Relaxed point defects in V6Fe7 (R-3m)

Each is one defect in a periodic cell, named by the atoms that it adds and removes. Nearby atoms may have rearranged, and its site needn't be the most stable one. Unless it was free, the lattice is the bulk crystal's, which may come from another functional.

Cu in place of one V atom (CuFe28V23, net moment 34.3 μB), relaxed in r2SCAN:
52
Lattice="9.3882 0 0 -4.6941 8.1304 0 4.6941 -2.7101 8.396" pbc="T T T"
Fe 9.388 0 0.014
Cu 4.694 2.71 0.402
V 0 2.71 0.458
V -2.347 6.775 0.458
V 2.347 6.775 0.458
Fe 3.517 0.689 1.944
Fe 5.871 0.689 1.944
Fe 2.355 2.701 1.944
Fe 7.033 2.701 1.944
Fe -1.172 4.744 1.942
Fe 1.172 4.744 1.942
Fe 3.533 4.74 1.944
Fe 5.856 4.74 1.944
Fe 0 6.774 1.942
Fe 1.176 0.679 1.96
Fe 8.212 0.679 1.96
Fe 4.694 6.772 1.96
V 4.694 2.71 3.049
V 0 2.712 3.092
V -2.346 6.775 3.092
V 2.346 6.775 3.092
V 4.694 -0.004 4.22
V 9.388 0 4.222
V 2.349 1.356 4.186
V 7.04 1.356 4.186
V 2.344 4.067 4.22
V 7.045 4.067 4.22
V 0 5.42 4.169
V 4.694 5.419 4.186
V 7.033 -1.36 5.309
V 11.743 -1.36 5.309
V 4.694 2.71 5.328
V 9.388 2.72 5.309
Fe 9.388 -1.351 6.447
Fe 3.525 0.67 6.445
Fe 5.863 0.67 6.445
Fe 8.219 0.675 6.447
Fe 10.558 0.675 6.447
Fe 2.343 2.718 6.445
Fe 7.045 2.718 6.445
Fe 3.512 4.742 6.445
Fe 5.877 4.742 6.445
Fe 4.694 -1.353 6.461
Fe 1.175 4.742 6.461
Fe 8.213 4.742 6.461
V 4.694 2.71 7.89
V 7.111 -1.315 7.96
V 11.666 -1.315 7.96
V 9.388 2.63 7.96
Fe 9.388 -2.709 8.392
Fe 2.346 1.354 8.392
Fe 7.042 1.354 8.392

Cu in place of one Fe atom (CuFe27V24, net moment 30.1 μB), relaxed in r2SCAN:
52
Lattice="9.3882 0 0 -4.6941 8.1304 0 4.6941 -2.7101 8.396" pbc="T T T"
Cu 0 0 0
Fe 4.694 0 0
Fe -2.347 4.065 0
Fe 2.347 4.065 0
V 4.694 2.71 0.446
V 0 2.684 0.476
V -2.369 6.788 0.476
V 2.369 6.788 0.476
Fe 3.517 0.681 1.947
Fe 5.871 0.681 1.947
Fe 2.349 2.706 1.947
Fe 7.04 2.706 1.947
Fe -1.169 4.745 1.947
Fe 1.169 4.745 1.947
Fe 3.525 4.744 1.947
Fe 5.863 4.744 1.947
Fe 0 6.77 1.947
Fe 1.185 0.684 1.952
Fe 8.203 0.684 1.952
Fe 4.694 6.762 1.952
V 0 2.707 3.102
V 4.694 2.71 3.072
V -2.35 6.777 3.102
V 2.35 6.777 3.102
V 4.694 0.01 4.21
V 9.388 0 4.211
V 2.355 1.36 4.186
V 7.033 1.36 4.186
V 2.355 4.06 4.21
V 7.033 4.06 4.21
V 0 5.42 4.185
V 4.694 5.411 4.186
V 7.038 -1.357 5.294
V 11.738 -1.357 5.294
V 4.694 2.71 5.324
V 9.388 2.713 5.294
Fe 4.694 -1.342 6.444
Fe 9.388 -1.35 6.449
Fe 3.525 0.677 6.449
Fe 5.863 0.677 6.449
Fe 8.219 0.675 6.449
Fe 10.557 0.675 6.449
Fe 2.349 2.715 6.449
Fe 7.04 2.715 6.449
Fe 1.185 4.736 6.444
Fe 3.517 4.739 6.449
Fe 5.871 4.739 6.449
Fe 8.203 4.736 6.444
V 7.019 -1.368 7.92
V 11.758 -1.368 7.92
V 4.694 2.71 7.95
V 9.388 2.736 7.92

Os in place of one V atom (Fe28OsV23, net moment 30.9 μB), relaxed in r2SCAN:
52
Lattice="9.3882 0 0 -4.6941 8.1304 0 4.6941 -2.7101 8.396" pbc="T T T"
Fe -2.344 4.067 0
Fe 2.344 4.067 0
Fe 0 8.126 0
V 4.694 2.71 0.412
V 0 2.708 0.462
V -2.349 6.776 0.462
V 2.349 6.776 0.462
Fe 1.177 0.68 1.942
Fe 3.513 0.68 1.939
Fe 5.875 0.68 1.939
Fe 8.211 0.68 1.942
Fe 2.345 2.703 1.939
Fe 7.043 2.703 1.939
Fe 3.526 4.748 1.939
Fe 5.862 4.748 1.939
Fe 4.694 6.771 1.942
Fe -1.172 4.744 1.957
Fe 1.172 4.744 1.957
Fe 0 6.774 1.957
V 0 2.708 3.085
Os 4.694 2.71 3.106
V -2.349 6.777 3.085
V 2.349 6.777 3.085
V 4.694 -0.002 4.218
V 9.388 0 4.211
V 2.346 1.354 4.177
V 7.042 1.354 4.177
V 2.345 4.066 4.218
V 7.043 4.066 4.218
V 0 5.42 4.18
V 4.694 5.422 4.177
V 7.039 -1.356 5.301
V 11.737 -1.356 5.301
V 9.388 2.712 5.301
V 4.694 2.71 5.372
Fe 4.694 -1.351 6.448
Fe 9.388 -1.352 6.44
Fe 8.217 0.676 6.44
Fe 10.559 0.676 6.44
Fe 1.177 4.741 6.448
Fe 8.211 4.741 6.448
Fe 3.526 0.677 6.451
Fe 5.862 0.677 6.451
Fe 2.349 2.715 6.451
Fe 7.039 2.715 6.451
Fe 3.517 4.739 6.451
Fe 5.871 4.739 6.451
V 7.035 -1.359 7.924
V 11.742 -1.359 7.924
V 9.388 2.718 7.924
V 4.694 2.71 8.024
Fe 0 5.42 8.393

Os in place of one Fe atom (Fe27OsV24, net moment 31.4 μB), relaxed in r2SCAN:
52
Lattice="9.3882 0 0 -4.6941 8.1304 0 4.6941 -2.7101 8.396" pbc="T T T"
Fe -2.345 4.064 0.003
V 2.36 6.768 0.448
V -0.005 2.713 0.468
V 4.689 2.725 0.457
V -2.363 6.773 0.457
Fe 5.929 0.662 1.931
Fe 8.209 0.679 1.947
Fe 7.04 2.707 1.948
Fe -1.171 4.745 1.948
Fe 1.17 4.747 1.947
Fe 3.526 4.748 1.947
Fe 5.863 4.745 1.941
Fe 0.045 6.73 1.931
Fe 4.693 6.768 1.947
Fe 1.113 0.702 1.952
Os 3.51 0.683 1.958
Fe 2.296 2.75 1.952
V -0.014 2.718 3.098
V 4.702 2.721 3.081
V -2.353 6.763 3.081
V 2.354 6.771 3.092
V 4.693 0.001 4.231
V 9.388 -0.001 4.221
V 2.326 1.367 4.212
V 7.037 1.354 4.18
V 2.348 4.066 4.221
V 7.045 4.063 4.209
V -0.001 5.424 4.18
V 4.696 5.419 4.173
V 7.044 -1.357 5.315
V 11.737 -1.355 5.317
V 4.695 2.708 5.317
V 9.385 2.712 5.322
Fe 9.389 -1.353 6.446
Fe 7.044 2.713 6.446
Fe 3.52 4.741 6.446
Fe 5.88 4.736 6.418
Fe 8.214 4.739 6.446
Fe 4.696 -1.351 6.452
Fe 3.527 0.674 6.454
Fe 5.865 0.674 6.452
Fe 8.219 0.674 6.452
Fe 10.556 0.674 6.458
Fe 2.347 2.717 6.458
Fe 1.179 4.741 6.452
V 7.043 -1.356 7.918
V 11.732 -1.36 7.936
V 4.697 2.715 7.936
V 9.388 2.71 7.939
Fe 7.038 1.364 8.392
Fe 4.738 5.395 8.363
Fe 9.379 5.418 8.392

Zr in place of one V atom (Fe28V23Zr, net moment 32.4 μB), relaxed in r2SCAN:
52
Lattice="9.3882 0 0 -4.6941 8.1304 0 4.6941 -2.7101 8.396" pbc="T T T"
Fe -2.297 4.094 0.001
Fe 2.306 4.095 0.001
Fe 0.006 8.08 0.001
V 0.005 2.72 0.449
Zr 4.699 2.713 0.427
V -2.336 6.775 0.449
V 2.344 6.773 0.449
Fe 1.179 0.681 1.933
Fe 8.218 0.681 1.933
Fe 4.699 6.776 1.933
Fe 3.516 0.664 1.971
Fe 5.882 0.663 1.971
Fe 2.333 2.713 1.971
Fe 7.065 2.713 1.971
Fe -1.155 4.753 1.967
Fe 1.166 4.753 1.968
Fe 3.516 4.762 1.971
Fe 5.882 4.762 1.971
Fe 0.005 6.763 1.968
V 0.005 2.713 3.088
V -2.342 6.778 3.088
V 2.353 6.779 3.091
V 4.7 2.713 3.162
V 4.699 -0.003 4.23
V 9.394 0.003 4.188
V 2.352 1.358 4.183
V 7.048 1.357 4.183
V 2.348 4.071 4.23
V 7.05 4.07 4.23
V 0.004 5.423 4.187
V 4.699 5.425 4.183
V 7.039 -1.356 5.322
V 11.747 -1.357 5.32
V 4.699 2.713 5.33
V 9.393 2.721 5.32
Fe 9.393 -1.361 6.401
Fe 4.699 -1.349 6.442
Fe 3.531 0.674 6.449
Fe 5.865 0.675 6.449
Fe 8.212 0.684 6.401
Fe 10.573 0.684 6.401
Fe 2.349 2.721 6.449
Fe 7.047 2.722 6.449
Fe 1.181 4.744 6.442
Fe 3.517 4.742 6.449
Fe 5.881 4.742 6.449
Fe 8.217 4.744 6.442
V 6.987 -1.387 7.929
V 11.8 -1.387 7.928
V 9.393 2.783 7.928
V 4.696 2.711 7.957
Fe 0.005 5.423 8.383

Zr in place of one Fe atom (Fe27V24Zr, net moment 28.9 μB), relaxed in r2SCAN:
52
Lattice="9.3882 0 0 -4.6941 8.1304 0 4.6941 -2.7101 8.396" pbc="T T T"
Zr 0 0 0
Fe 4.694 0 0
Fe -2.347 4.065 0
Fe 2.347 4.065 0
V 4.694 2.71 0.505
V 0 2.837 0.463
V -2.238 6.712 0.463
V 2.238 6.712 0.463
Fe 3.516 0.68 1.945
Fe 5.872 0.68 1.945
Fe 2.347 2.705 1.945
Fe 7.041 2.705 1.945
Fe -1.17 4.745 1.944
Fe 1.17 4.745 1.944
Fe 3.525 4.745 1.945
Fe 5.863 4.745 1.945
Fe 0 6.772 1.944
Fe 1.205 0.696 2.063
Fe 8.183 0.696 2.063
Fe 4.694 6.739 2.063
V 0 2.718 3.082
V 4.694 2.71 3.09
V -2.34 6.771 3.082
V 2.34 6.771 3.082
V 0 5.42 4.125
V 4.694 0.007 4.203
V 2.353 1.358 4.193
V 7.035 1.358 4.193
V 2.353 4.062 4.203
V 7.035 4.062 4.203
V 4.694 5.414 4.193
V 9.388 0 4.271
V 7.048 -1.351 5.314
V 11.728 -1.351 5.314
V 4.694 2.71 5.306
V 9.388 2.702 5.314
Fe 4.694 -1.319 6.333
Fe 1.205 4.725 6.333
Fe 8.183 4.725 6.333
Fe 9.388 -1.352 6.452
Fe 3.525 0.675 6.451
Fe 5.863 0.675 6.451
Fe 8.218 0.676 6.452
Fe 10.559 0.676 6.452
Fe 2.347 2.715 6.451
Fe 7.041 2.715 6.451
Fe 3.516 4.74 6.451
Fe 5.872 4.74 6.451
V 7.151 -1.292 7.934
V 11.626 -1.292 7.934
V 9.388 2.584 7.934
V 4.694 2.71 7.891

Pt in place of one V atom (Fe28PtV23, net moment 30.5 μB), relaxed in r2SCAN:
52
Lattice="9.3882 0 0 -4.6941 8.1304 0 4.6941 -2.7101 8.396" pbc="T T T"
Fe -2.334 4.073 0
Fe 2.344 4.073 0.001
Fe 0.005 8.123 0.001
V 0.005 2.717 0.45
V 4.697 2.712 0.401
V -2.338 6.776 0.449
V 2.349 6.776 0.45
Fe 1.185 0.684 1.933
Fe 3.519 0.682 1.941
Fe 5.879 0.681 1.941
Fe 8.214 0.684 1.935
Fe 2.35 2.706 1.941
Fe 7.048 2.706 1.941
Fe 3.53 4.751 1.942
Fe 5.867 4.75 1.941
Fe 4.699 6.771 1.934
Fe -1.169 4.746 1.961
Fe 1.178 4.745 1.962
Fe 0.005 6.778 1.962
V 0.005 2.708 3.081
Pt 4.699 2.713 3.144
V -2.346 6.78 3.081
V 2.355 6.78 3.081
V 4.7 -0.021 4.222
V 9.393 0.003 4.202
V 2.32 1.339 4.179
V 7.078 1.339 4.179
V 2.331 4.08 4.222
V 7.067 4.08 4.221
V 0.004 5.423 4.179
V 4.699 5.46 4.179
V 7.047 -1.352 5.301
V 11.739 -1.352 5.301
V 9.392 2.712 5.301
V 4.7 2.714 5.489
Fe 9.393 -1.351 6.442
Fe 4.698 -1.349 6.445
Fe 3.53 0.678 6.446
Fe 5.867 0.678 6.447
Fe 8.221 0.68 6.442
Fe 10.565 0.679 6.442
Fe 2.352 2.718 6.446
Fe 7.045 2.718 6.447
Fe 1.181 4.744 6.445
Fe 3.521 4.742 6.447
Fe 5.877 4.742 6.447
Fe 8.216 4.744 6.445
V 7.033 -1.36 7.921
V 11.752 -1.358 7.921
V 9.394 2.726 7.921
V 4.699 2.713 8.048
Fe 4.698 -2.708 8.39

Pt in place of one Fe atom (Fe27PtV24, net moment 30.3 μB), relaxed in r2SCAN:
52
Lattice="9.3882 0 0 -4.6941 8.1304 0 4.6941 -2.7101 8.396" pbc="T T T"
Fe 9.384 0.004 0.002
Fe -2.342 4.067 0.006
Fe 2.347 4.075 0.001
V 4.704 2.743 0.448
V -2.365 6.759 0.446
V 2.376 6.764 0.436
V -0.014 2.723 0.462
Fe 5.953 0.659 1.931
Fe 5.865 4.75 1.943
Fe 0.063 6.72 1.932
Fe 1.101 0.704 1.963
Pt 3.511 0.689 1.959
Fe 8.213 0.686 1.951
Fe 7.045 2.715 1.956
Fe 2.29 2.768 1.963
Fe -1.171 4.746 1.955
Fe 1.17 4.749 1.952
Fe 3.527 4.754 1.952
Fe 4.691 6.772 1.951
V -0.016 2.725 3.104
V 4.719 2.735 3.083
V -2.352 6.749 3.082
V 2.363 6.773 3.094
V 9.387 0 4.229
V 2.304 1.384 4.238
V 7.045 1.36 4.189
V 2.352 4.075 4.229
V 7.051 4.065 4.215
V 0.004 5.422 4.19
V 4.702 5.421 4.172
V 4.714 -0.007 4.254
V 7.054 -1.356 5.317
V 11.742 -1.362 5.303
V 4.708 2.717 5.305
V 9.385 2.717 5.326
Fe 9.398 -1.352 6.444
Fe 3.526 4.743 6.444
Fe 5.885 4.737 6.413
Fe 4.696 -1.348 6.454
Fe 3.532 0.676 6.453
Fe 5.867 0.681 6.454
Fe 8.226 0.675 6.454
Fe 10.566 0.672 6.459
Fe 2.359 2.718 6.458
Fe 7.051 2.715 6.452
Fe 1.184 4.742 6.454
Fe 8.219 4.742 6.452
V 11.745 -1.361 7.931
V 7.027 -1.341 7.903
V 4.708 2.712 7.932
V 9.391 2.714 7.935
Fe 4.758 5.389 8.359

Ta in place of one V atom (Fe28TaV23, net moment 32.7 μB), relaxed in r2SCAN:
52
Lattice="9.3882 0 0 -4.6941 8.1304 0 4.6941 -2.7101 8.396" pbc="T T T"
Fe -2.32 4.081 0
Fe 2.329 4.082 0.001
Fe 0.005 8.106 0.001
V 0.004 2.718 0.449
Ta 4.697 2.713 0.445
V -2.338 6.775 0.449
V 2.345 6.774 0.45
Fe 1.18 0.681 1.939
Fe 8.217 0.682 1.939
Fe 4.699 6.775 1.939
Fe 3.521 0.678 1.952
Fe 5.877 0.677 1.953
Fe 2.348 2.71 1.952
Fe 7.05 2.71 1.953
Fe 5.872 4.75 1.952
Fe -1.16 4.75 1.961
Fe 1.169 4.75 1.962
Fe 3.525 4.751 1.953
Fe 0.004 6.768 1.962
V 0.005 2.71 3.08
V 4.7 2.713 3.129
V -2.344 6.78 3.08
V 2.356 6.78 3.082
V 4.699 0 4.217
V 9.394 0.003 4.207
V 2.35 1.357 4.184
V 7.05 1.355 4.184
V 2.35 4.07 4.217
V 7.048 4.069 4.216
V 0.004 5.423 4.188
V 4.699 5.428 4.184
V 7.048 -1.351 5.324
V 11.739 -1.351 5.323
V 4.7 2.713 5.328
V 9.394 2.711 5.323
Fe 9.393 -1.352 6.439
Fe 4.699 -1.348 6.444
Fe 3.531 0.677 6.449
Fe 5.867 0.677 6.449
Fe 8.22 0.68 6.439
Fe 10.565 0.68 6.438
Fe 2.352 2.719 6.449
Fe 7.046 2.719 6.449
Fe 1.182 4.743 6.444
Fe 3.52 4.743 6.449
Fe 5.878 4.742 6.449
Fe 8.216 4.744 6.444
V 7.013 -1.371 7.936
V 11.773 -1.371 7.935
V 9.393 2.751 7.935
V 4.697 2.711 7.972
Fe 4.699 -2.708 8.389

Ta in place of one Fe atom (Fe27TaV24, net moment 29.5 μB), relaxed in r2SCAN:
52
Lattice="9.3882 0 0 -4.6941 8.1304 0 4.6941 -2.7101 8.396" pbc="T T T"
Ta 0 0 0
Fe 4.694 0 0
Fe -2.347 4.065 0
Fe 2.347 4.065 0
V 0 2.788 0.447
V -2.28 6.737 0.447
V 2.28 6.737 0.447
V 4.694 2.71 0.481
Fe 3.518 0.681 1.949
Fe 5.87 0.681 1.949
Fe 2.348 2.706 1.949
Fe 7.04 2.706 1.949
Fe -1.17 4.745 1.944
Fe 1.17 4.745 1.944
Fe 3.525 4.744 1.949
Fe 5.864 4.744 1.949
Fe 0 6.772 1.944
Fe 1.201 0.693 2.024
Fe 8.187 0.693 2.024
Fe 4.694 6.744 2.024
V 0 2.708 3.075
V 4.694 2.71 3.083
V -2.349 6.777 3.075
V 2.349 6.777 3.075
V 0 5.42 4.143
V 4.694 0.005 4.205
V 2.352 1.358 4.191
V 7.037 1.358 4.191
V 2.352 4.063 4.205
V 7.037 4.063 4.205
V 4.694 5.415 4.191
V 9.388 0 4.253
V 7.039 -1.356 5.321
V 11.737 -1.356 5.321
V 4.694 2.71 5.313
V 9.388 2.713 5.321
Fe 4.694 -1.323 6.372
Fe 3.525 0.677 6.447
Fe 5.864 0.677 6.447
Fe 2.348 2.714 6.447
Fe 7.04 2.714 6.447
Fe 1.201 4.727 6.372
Fe 3.518 4.74 6.447
Fe 5.87 4.74 6.447
Fe 8.187 4.727 6.372
Fe 9.388 -1.351 6.452
Fe 8.218 0.676 6.452
Fe 10.558 0.676 6.452
V 7.108 -1.316 7.949
V 11.668 -1.316 7.949
V 9.388 2.633 7.949
V 4.694 2.71 7.915
